Relaxed structures: P63mc AlN(10-10) on I-42d CuAlS2(101)

6 cells of AlN(10-10) on 3 of CuAlS2(101), with [1-210] along [11-1]; the film is strained by +3.5% and −3.2% in the plane and −0.1% along its normal. The learned potential PET-MAD placed the film on the substrate, for up to three pairs of terminations. DFT then relaxed up to 6 Å on each side of the interface, with the rest of the substrate held and the rest of the film rigid, and the same atoms of each slab alone.

The interface (108 Al, 24 Cu, 84 N and 48 S atoms), relaxed in r2SCAN+rVV10:
264
Lattice="-2.6386 5.8518 0 -13.193 -5.8518 0 0 0 50.4" pbc="T T F"
S -11.865 -4.226 6.961
S -9.227 1.626 6.961
S -3.95 1.626 6.961
S -11.886 -0.674 7.893
S -6.609 -0.674 7.893
S -3.97 5.178 7.893
Al -10.968 -2.648 8.119
Al -8.329 3.203 8.119
Al -3.052 3.203 8.119
Al -13.182 -4.879 8.599
Al -10.543 0.973 8.599
Al -5.266 0.973 8.599
S -14.42 -3.061 9.302
S -9.143 -3.061 9.302
S -6.504 2.791 9.302
Cu -13.037 -1.278 9.762
Cu -7.759 -1.278 9.762
Cu -5.121 4.574 9.762
S -14.541 0.417 10.416
S -9.264 0.417 10.416
S -3.987 0.417 10.416
Cu -10.596 -3.644 10.965
Cu -7.958 2.208 10.965
Cu -2.68 2.208 10.965
S -11.861 -1.848 11.642
S -6.584 -1.848 11.642
S -3.945 4.004 11.642
Al -10.554 -0.097 12.19
Al -5.277 -0.097 12.19
Al -2.639 5.755 12.19
S -11.839 1.663 12.778
S -6.562 1.664 12.778
S -1.285 1.664 12.778
Al -13.193 -2.428 13.367
Al -7.916 -2.428 13.367
Al -5.277 3.424 13.367
S -14.512 -0.683 13.925
S -9.235 -0.683 13.925
S -3.958 -0.683 13.925
Cu -13.193 1.093 14.545
Cu -7.916 1.093 14.545
Cu -2.639 1.093 14.545
S -11.908 -2.999 15.134
S -9.27 2.853 15.134
S -3.993 2.853 15.134
Cu -10.554 -1.238 15.722
Cu -5.277 -1.238 15.722
Cu -2.639 4.614 15.722
S -11.874 0.538 16.342
S -6.596 0.538 16.342
S -1.319 0.538 16.342
Al -13.193 -3.569 16.9
Al -10.554 2.283 16.9
Al -5.277 2.283 16.9
S -14.477 -1.809 17.489
S -9.2 -1.809 17.489
S -6.562 4.043 17.489
Al -13.193 -0.048 18.078
Al -7.916 -0.048 18.078
Al -2.639 -0.048 18.078
S -11.874 -4.156 18.635
S -9.235 1.696 18.635
S -3.958 1.696 18.635
Cu -10.554 -2.38 19.255
Cu -7.916 3.472 19.255
Cu -2.639 3.472 19.255
S -11.852 -0.597 19.814
S -3.997 5.23 19.834
S -6.641 -0.603 19.852
Cu -13.168 -4.755 20.428
Cu -10.482 1.137 20.52
Cu -5.218 1.086 20.488
S -14.447 -2.947 20.975
S -9.16 -2.89 20.998
S -6.582 2.86 20.998
Al -13.093 -1.23 21.587
Al -5.311 4.612 21.557
Al -7.923 -1.12 21.659
S -14.313 0.595 22.072
S -3.931 0.477 22.345
S -9.262 0.586 22.409
Al -10.488 -3.438 22.724
Al -2.556 2.236 22.671
Al -7.903 2.361 22.772
S -6.41 -1.609 23.238
S -3.803 4.057 23.156
S -11.751 -1.68 23.314
Cu -0.13 0.15 23.412
S -1.316 1.702 24.43
S -6.573 1.833 24.456
S -9.382 -3.889 24.585
Cu -4.079 0.253 24.641
Cu -9.868 0.97 24.673
Cu -12.618 -2.991 24.83
Cu -7.75 -2.151 24.848
Cu -4.812 3.244 24.865
N -3.59 0.183 26.513
N -9.254 1.147 26.542
Al -7.561 1.875 26.527
N -12.281 -3.67 26.643
Al -10.576 -3.027 26.595
N -13.704 -0.807 26.62
Al -1.898 0.968 26.563
N -7.925 -1.789 26.726
Al -6.276 -1.038 26.745
Al -12.063 -0.06 26.657
N -4.78 3.147 26.759
Al -3.123 3.893 26.77
N -10.797 -1.283 27.349
Al -12.152 -5.367 27.375
Al -13.455 -2.452 27.431
Al -3.365 -1.473 27.404
Al -9.095 -0.509 27.394
N -0.712 -0.235 27.392
N -6.401 0.674 27.433
Al -4.682 1.426 27.431
N -7.7 3.569 27.39
N -12.094 1.609 27.499
Al -10.381 2.352 27.455
N -1.985 2.611 27.454
N -11.712 -5.184 29.249
Al -11.283 -1.507 29.222
N -2.902 -1.263 29.239
Al -1.179 -0.492 29.24
N -8.621 -0.308 29.239
Al -8.193 3.361 29.243
N -13.004 -2.255 29.267
Al -6.902 0.454 29.254
Al -12.626 1.411 29.275
N -4.206 1.63 29.255
Al -2.49 2.398 29.264
N -9.903 2.601 29.267
Al -12.82 -3.928 30.115
N -10.145 -2.747 30.1
Al -8.418 -1.99 30.106
Al -14.143 -1.002 30.108
N -5.756 -0.805 30.093
Al -4.033 -0.034 30.121
N -11.468 0.164 30.106
Al -9.749 0.929 30.122
N -1.354 1.163 30.114
N -7.054 2.131 30.105
Al -5.333 2.902 30.106
N -2.688 4.088 30.09
N -12.349 -3.724 31.927
Al -10.625 -2.96 31.917
N -7.951 -1.773 31.927
Al -6.228 -1.01 31.917
N -13.668 -0.798 31.927
Al -11.945 -0.034 31.917
N -3.554 0.178 31.927
Al -1.83 0.941 31.917
N -9.271 1.153 31.927
Al -7.547 1.916 31.917
N -4.873 3.104 31.927
Al -3.149 3.867 31.917
Al -13.484 -2.473 32.798
N -10.81 -1.285 32.788
Al -9.087 -0.522 32.798
Al -14.804 0.453 32.798
N -6.413 0.666 32.788
Al -4.689 1.428 32.798
N -12.13 1.641 32.788
Al -10.406 2.404 32.798
N -2.015 2.616 32.788
N -7.732 3.591 32.788
Al -6.008 4.354 32.798
N -3.334 5.542 32.788
N -13.009 -2.261 34.61
Al -11.285 -1.497 34.6
N -8.611 -0.31 34.61
Al -6.887 0.453 34.6
N -14.328 0.665 34.61
Al -12.604 1.429 34.6
N -4.213 1.641 34.61
Al -2.49 2.404 34.6
N -9.93 2.616 34.61
Al -8.207 3.379 34.6
N -5.533 4.567 34.61
Al -3.809 5.33 34.6
Al -12.825 -3.936 35.481
N -10.151 -2.748 35.471
Al -8.427 -1.985 35.481
Al -14.144 -1.01 35.481
N -5.753 -0.797 35.471
Al -4.029 -0.035 35.481
N -11.47 0.178 35.471
Al -9.746 0.941 35.481
N -1.355 1.153 35.471
N -7.072 2.129 35.471
Al -5.349 2.891 35.481
N -2.675 4.079 35.471
N -12.349 -3.724 37.292
Al -10.625 -2.96 37.283
N -7.951 -1.773 37.292
Al -6.228 -1.01 37.283
N -13.668 -0.798 37.292
Al -11.945 -0.034 37.283
N -3.554 0.178 37.292
Al -1.83 0.941 37.283
N -9.271 1.153 37.292
Al -7.547 1.916 37.283
N -4.873 3.104 37.292
Al -3.149 3.867 37.283
Al -13.484 -2.473 38.163
N -10.81 -1.285 38.154
Al -9.087 -0.522 38.163
Al -14.804 0.453 38.163
N -6.413 0.666 38.154
Al -4.689 1.428 38.163
N -12.13 1.641 38.154
Al -10.406 2.404 38.163
N -2.015 2.616 38.154
N -7.732 3.591 38.154
Al -6.008 4.354 38.163
N -3.334 5.542 38.154
N -13.003 -2.26 39.977
Al -11.274 -1.493 39.973
N -8.605 -0.309 39.977
Al -6.877 0.457 39.973
N -14.322 0.666 39.977
Al -12.594 1.433 39.973
N -4.208 1.641 39.977
Al -2.479 2.408 39.973
N -9.925 2.617 39.977
Al -8.196 3.383 39.973
N -5.527 4.567 39.977
Al -3.798 5.334 39.973
Al -12.832 -3.941 40.802
N -10.15 -2.749 40.832
Al -8.434 -1.99 40.802
Al -14.151 -1.015 40.802
N -5.752 -0.798 40.832
Al -4.037 -0.04 40.802
N -11.469 0.177 40.832
Al -9.754 0.936 40.802
N -1.355 1.153 40.832
N -7.072 2.128 40.832
Al -5.356 2.886 40.802
N -2.674 4.079 40.832
N -12.326 -3.714 42.657
Al -10.601 -2.952 42.717
N -7.928 -1.764 42.657
Al -6.204 -1.001 42.717
N -13.645 -0.788 42.657
Al -11.921 -0.026 42.717
N -3.531 0.187 42.657
Al -1.806 0.949 42.717
N -9.248 1.162 42.657
Al -7.523 1.925 42.717
N -4.85 3.113 42.657
Al -3.125 3.875 42.717
Al -13.581 -2.518 43.277
Al -9.184 -0.568 43.277
Al -14.9 0.408 43.277
Al -4.786 1.383 43.277
Al -10.503 2.358 43.277
Al -6.105 4.309 43.277
N -10.793 -1.279 43.467
N -6.396 0.672 43.467
N -12.113 1.647 43.467
N -1.998 2.622 43.467
N -7.715 3.598 43.467
N -3.318 5.548 43.467

The strained slab of P63mc AlN(10-10) alone (84 Al and 84 N atoms), relaxed in r2SCAN+rVV10:
168
Lattice="-2.6386 5.8518 0 -13.193 -5.8518 0 0 0 30.24" pbc="T T F"
N -12.312 -3.71 6.695
N -7.915 -1.76 6.695
N -13.631 -0.785 6.695
N -3.517 0.191 6.694
N -9.234 1.166 6.695
N -4.836 3.117 6.695
Al -10.703 -2.998 6.881
Al -6.306 -1.048 6.88
Al -12.023 -0.072 6.88
Al -1.908 0.903 6.88
Al -7.625 1.878 6.88
Al -3.228 3.829 6.88
Al -13.441 -2.458 7.44
Al -9.043 -0.507 7.44
Al -14.76 0.468 7.44
Al -4.645 1.443 7.44
Al -10.362 2.419 7.44
Al -5.965 4.37 7.44
N -10.767 -1.268 7.509
N -6.369 0.683 7.509
N -12.086 1.658 7.509
N -1.972 2.633 7.508
N -7.688 3.609 7.509
N -3.291 5.559 7.509
N -12.988 -2.255 9.33
N -8.591 -0.304 9.33
N -14.308 0.671 9.33
N -4.193 1.646 9.33
N -9.911 2.621 9.33
N -5.513 4.572 9.33
Al -11.274 -1.496 9.354
Al -6.877 0.454 9.354
Al -12.594 1.43 9.353
Al -2.479 2.405 9.353
Al -8.196 3.38 9.353
Al -3.799 5.331 9.353
Al -12.795 -3.926 10.182
N -10.126 -2.74 10.183
Al -8.397 -1.976 10.182
Al -14.114 -1.001 10.182
N -5.728 -0.79 10.183
Al -4 -0.025 10.182
N -11.446 0.186 10.183
Al -9.717 0.95 10.182
N -1.331 1.161 10.183
N -7.048 2.136 10.183
Al -5.319 2.901 10.182
N -2.65 4.087 10.183
N -12.33 -3.718 12.007
Al -10.607 -2.955 11.997
N -7.932 -1.768 12.007
Al -6.209 -1.004 11.997
N -13.649 -0.792 12.007
Al -11.926 -0.029 11.997
N -3.535 0.183 12.007
Al -1.811 0.946 11.997
N -9.252 1.158 12.007
Al -7.528 1.922 11.997
N -4.854 3.109 12.007
Al -3.131 3.872 11.997
Al -13.465 -2.467 12.878
N -10.791 -1.28 12.868
Al -9.068 -0.517 12.878
Al -14.785 0.458 12.878
N -6.394 0.671 12.868
Al -4.67 1.434 12.878
N -12.111 1.646 12.868
Al -10.387 2.409 12.878
N -1.996 2.622 12.868
N -7.713 3.597 12.868
Al -5.99 4.36 12.878
N -3.315 5.548 12.868
N -12.99 -2.255 14.69
Al -11.266 -1.492 14.68
N -8.592 -0.305 14.69
Al -6.869 0.459 14.68
N -14.309 0.671 14.69
Al -12.585 1.434 14.68
N -4.194 1.646 14.69
Al -2.471 2.409 14.68
N -9.911 2.621 14.69
Al -8.188 3.385 14.68
N -5.514 4.572 14.69
Al -3.79 5.335 14.68
Al -12.806 -3.93 15.561
N -10.132 -2.743 15.551
Al -8.408 -1.98 15.561
Al -14.125 -1.004 15.561
N -5.734 -0.792 15.551
Al -4.011 -0.029 15.561
N -11.451 0.183 15.551
Al -9.728 0.946 15.561
N -1.337 1.159 15.551
N -7.053 2.134 15.551
Al -5.33 2.897 15.561
N -2.656 4.085 15.551
N -12.33 -3.718 17.373
Al -10.607 -2.955 17.363
N -7.932 -1.768 17.373
Al -6.209 -1.004 17.363
N -13.649 -0.792 17.373
Al -11.926 -0.029 17.363
N -3.535 0.183 17.373
Al -1.811 0.946 17.363
N -9.252 1.158 17.373
Al -7.528 1.922 17.363
N -4.854 3.109 17.373
Al -3.131 3.872 17.363
Al -13.465 -2.467 18.244
N -10.791 -1.28 18.234
Al -9.068 -0.517 18.244
Al -14.785 0.458 18.244
N -6.394 0.671 18.234
Al -4.67 1.434 18.244
N -12.111 1.646 18.234
Al -10.387 2.409 18.244
N -1.996 2.622 18.234
N -7.713 3.597 18.234
Al -5.99 4.36 18.244
N -3.315 5.548 18.234
N -12.984 -2.254 20.057
Al -11.255 -1.488 20.053
N -8.586 -0.304 20.057
Al -6.858 0.463 20.053
N -14.303 0.672 20.057
Al -12.575 1.438 20.053
N -4.189 1.647 20.057
Al -2.46 2.413 20.053
N -9.906 2.622 20.057
Al -8.177 3.389 20.053
N -5.508 4.573 20.057
Al -3.779 5.339 20.053
Al -12.813 -3.935 20.882
N -10.131 -2.743 20.912
Al -8.415 -1.985 20.882
Al -14.132 -1.009 20.882
N -5.733 -0.793 20.912
Al -4.018 -0.034 20.882
N -11.45 0.183 20.912
Al -9.735 0.941 20.882
N -1.336 1.158 20.912
N -7.053 2.134 20.912
Al -5.337 2.892 20.882
N -2.655 4.084 20.912
N -12.307 -3.709 22.737
N -7.909 -1.758 22.737
N -13.626 -0.783 22.737
N -3.512 0.192 22.737
N -9.229 1.168 22.737
N -4.831 3.118 22.737
Al -10.582 -2.946 22.798
Al -6.185 -0.996 22.798
Al -11.902 -0.02 22.798
Al -1.787 0.955 22.798
Al -7.504 1.93 22.798
Al -3.106 3.881 22.798
Al -13.562 -2.513 23.358
Al -9.165 -0.562 23.358
Al -14.882 0.413 23.358
Al -4.767 1.388 23.358
Al -10.484 2.364 23.358
Al -6.086 4.314 23.358
N -10.775 -1.273 23.547
N -6.377 0.677 23.547
N -12.094 1.653 23.547
N -1.979 2.628 23.547
N -7.696 3.603 23.547
N -3.299 5.554 23.547
